Relaxed surfaces of ZrCoSi (P-62m)

Miller indices refer to the conventional cell with roughly a = 6.3 Å, c = 3.8 Å. A slab's termination, or an adsorbate's site, needn't be the most stable one. Unless it was free, the lattice is the bulk crystal's, which may come from another functional.

A (11-21) slab (15 Co, 15 Si and 15 Zr atoms), relaxed in PBEsol with the first 15 atoms held:
45
Lattice="7.3228 0 0 -0.6693 7.2922 0 0 0 25.9466" pbc="T T F"
Si 3.99 4.372 11.128
Co 5.618 6.157 11.191
Si 2.992 0.604 12.337
Si 0.328 3.035 12.337
Zr 5.517 1.445 12.514
Zr 0.935 5.626 12.514
Co 5.618 4.256 12.909
Co 3.725 5.983 12.909
Zr 2.853 3.127 13.191
Si 5.984 6.559 13.546
Co 0.959 1.051 13.61
Si 4.987 2.79 14.755
Si 2.323 5.221 14.755
Zr 3.599 0.52 14.933
Zr 0.189 3.631 14.933
Si 5.744 3.697 7.419
Si 3.156 6.058 7.419
Zr 4.421 1.415 7.722
Zr 1.005 4.532 7.722
Zr 5.75 6.301 8.221
Co 7.122 1.807 8.319
Co 1.148 7.257 8.319
Si 2.081 2.281 8.686
Co 3.698 4.053 8.731
Si 5.664 0.861 9.96
Si 0.339 5.719 9.96
Zr 6.239 3.488 10.07
Zr 2.903 6.532 10.07
Co 3.646 2.091 10.469
Co 1.749 3.822 10.469
Zr 0.89 0.975 10.73
Co 6.325 0.819 15.341
Co 0.237 6.373 15.341
Zr 4.852 5.318 15.625
Si 1.245 1.364 15.801
Co 2.978 3.264 15.967
Zr 5.331 2.406 17.343
Zr 1.909 5.528 17.343
Co 2.727 1.048 17.43
Co 0.795 2.812 17.43
Si 6.757 4.666 17.629
Si 4.028 7.155 17.629
Zr 0.056 0.062 17.835
Co 4.43 4.856 17.922
Si 2.853 3.127 18.294

A (20-21) slab (30 Co, 30 Si and 30 Zr atoms), relaxed in PBEsol:
90
Lattice="6.2463 0 0 0 18.7288 0 0 0 26.039" pbc="T T F"
Co 4.77 1.764 8.009
Si 3.069 5.858 8.1
Si 6.153 15.277 8.104
Zr 1.906 8.24 8.269
Zr 5.047 17.729 8.281
Zr 2.737 3.264 8.586
Si 0.001 3.424 8.642
Zr 5.878 12.679 8.604
Si 2.96 0.562 8.693
Si 6.126 9.933 8.731
Si 3.186 12.759 8.748
Co 0.725 1.066 8.841
Co 3.834 10.431 8.822
Co 0.843 5.664 8.914
Zr 5.012 7.52 8.926
Co 3.971 14.994 8.928
Zr 1.897 16.875 8.943
Co 4.719 4.778 9.718
Co 1.587 14.106 9.693
Si 3.147 8.82 10.445
Zr 1.767 11.128 10.401
Zr 4.895 1.76 10.45
Si 0.068 18.182 10.489
Co 0.721 3.922 10.826
Zr 2.647 6.244 10.762
Co 0.737 8.532 10.785
Zr 5.772 15.615 10.775
Co 3.893 17.898 10.841
Si 6.194 6.228 10.945
Co 3.857 13.362 10.881
Si 3.082 15.617 10.96
Zr 1.818 1.31 11.139
Zr 4.909 10.685 11.06
Si 3.083 3.628 11.171
Si 6.205 12.998 11.18
Co 4.76 7.831 11.883
Co 1.653 17.192 11.926
Si 3.122 11.938 12.643
Si 0 2.566 12.675
Zr 4.852 4.838 12.728
Zr 1.739 14.207 12.714
Co 0.735 7.113 12.955
Zr 2.626 9.363 12.999
Si 6.214 9.37 12.979
Co 0.745 11.606 13.03
Co 3.868 16.477 13.009
Zr 5.749 18.72 13.04
Co 3.858 2.241 13.084
Si 3.09 18.713 13.06
Zr 1.729 4.517 13.311
Zr 4.862 13.876 13.325
Si 3.124 6.788 13.364
Si 6.245 16.145 13.396
Co 4.776 10.891 14.113
Co 1.636 1.523 14.156
Si 6.206 5.726 14.868
Zr 4.941 8.045 14.9
Si 3.081 15.085 14.859
Zr 1.785 17.398 14.979
Si 3.071 3.126 15.094
Si 6.205 12.466 15.079
Co 3.844 5.432 15.213
Co 0.77 10.185 15.198
Co 0.734 14.721 15.158
Co 3.86 0.822 15.254
Zr 5.77 3.11 15.277
Zr 2.649 12.468 15.264
Si 0.024 0.534 15.594
Zr 1.772 7.595 15.589
Si 3.192 9.901 15.55
Zr 4.89 16.955 15.638
Co 1.596 4.576 16.321
Co 4.711 13.977 16.346
Zr 1.889 1.834 17.113
Co 3.966 3.69 17.125
Zr 5.02 11.208 17.096
Co 0.847 13.089 17.111
Co 3.848 8.288 17.198
Co 0.711 17.652 17.217
Si 6.083 8.792 17.346
Si 0.063 15.324 17.291
Si 3.003 18.15 17.308
Si 3.124 5.93 17.397
Zr 2.755 15.404 17.435
Zr 5.86 6.09 17.453
Zr 5.03 1.114 17.77
Zr 1.924 10.354 17.758
Si 6.192 3.496 17.939
Si 3.03 12.806 17.935
Co 1.646 7.59 18.03

A (11-20) slab (12 Co, 12 Si and 12 Zr atoms), relaxed in PBEsol with the first 13 atoms held:
36
Lattice="3.822 0 0 0 10.8189 0 0 0 26.5882" pbc="T T F"
Zr 0 0 11.644
Si 1.911 1.803 12.102
Si 0 5.409 12.102
Si 1.911 9.016 12.102
Co 1.911 4.128 12.842
Co 1.911 6.69 12.842
Co 1.911 0 13.746
Zr 0 2.308 13.893
Zr 0 8.511 13.893
Zr 0 5.409 14.768
Si 0 0 15.225
Si 1.911 3.606 15.225
Si 1.911 7.213 15.225
Zr 0 1.84 7.409
Zr 0 8.979 7.409
Co 1.911 0 7.701
Zr 0 5.409 8.623
Si 1.911 3.427 8.727
Si 1.911 7.392 8.727
Si 0 0 9.163
Co 1.911 1.32 9.753
Co 1.911 9.499 9.753
Co 1.911 5.409 10.451
Zr 0 3.059 10.669
Zr 0 7.76 10.669
Co 1.911 1.281 15.956
Co 1.911 9.538 15.956
Co 1.911 5.409 16.769
Zr 0 3.14 17.08
Zr 0 7.679 17.08
Zr 0 0 17.933
Si 1.911 1.821 18.373
Si 1.911 8.998 18.373
Si 0 5.409 18.602
Co 1.911 4.132 18.734
Co 1.911 6.687 18.734

A (10-10) slab (9 Co, 9 Si and 9 Zr atoms), relaxed in PBEsol with the first 9 atoms held:
27
Lattice="3.822 0 0 0 6.2463 0 0 0 29.9474" pbc="T T F"
Co 1.911 2.384 12.909
Si 1.911 0 13.432
Zr 0 4.456 13.937
Zr 0 1.333 14.73
Si 1.911 3.123 15.235
Co 1.911 5.507 15.757
Si 0 0 17.038
Co 1.911 1.479 17.038
Zr 0 3.581 17.038
Co 1.911 5.363 7.795
Si 1.911 2.989 7.959
Zr 0 1.145 8.346
Zr 0 4.357 9.259
Si 1.911 0 9.859
Co 1.911 2.336 10.375
Zr 0 0.469 11.612
Si 0 3.144 11.627
Co 1.911 4.6 11.643
Co 1.911 5.513 18.309
Si 1.911 3.105 18.832
Zr 0 1.331 19.377
Zr 0 4.477 20.108
Si 1.911 0.028 20.657
Co 1.911 2.284 21.146
Co 1.911 4.558 22.104
Si 0 2.945 22.278
Zr 0 0.136 22.502
